Relaxed point defects in YPrMg4 (P4/nmm)

Each is one defect in a periodic cell, named by the atoms that it adds and removes. Nearby atoms may have rearranged, and its site needn't be the most stable one. Unless it was free, the lattice is the bulk crystal's, which may come from another functional.

One interstitial H atom (HMg8Pr2Y2), relaxed in r2SCAN with the lattice free:
13
Lattice="5.3195 -0.0202 0.0451 -0.0202 5.3195 0.0451 0.0961 0.0962 11.1505" pbc="T T T"
Y 3.893 3.89 0.315
H 2.478 2.474 1.598
Mg 4.131 1.21 2.011
Mg 1.214 4.127 2.011
Pr 1.448 1.444 3.776
Mg 4.049 4.046 3.955
Mg 4.087 1.386 5.694
Mg 1.389 4.084 5.694
Mg 1.417 1.413 7.494
Pr 4.037 4.033 7.58
Mg 4.111 1.357 9.37
Mg 1.36 4.107 9.37
Y 1.463 1.46 11.09
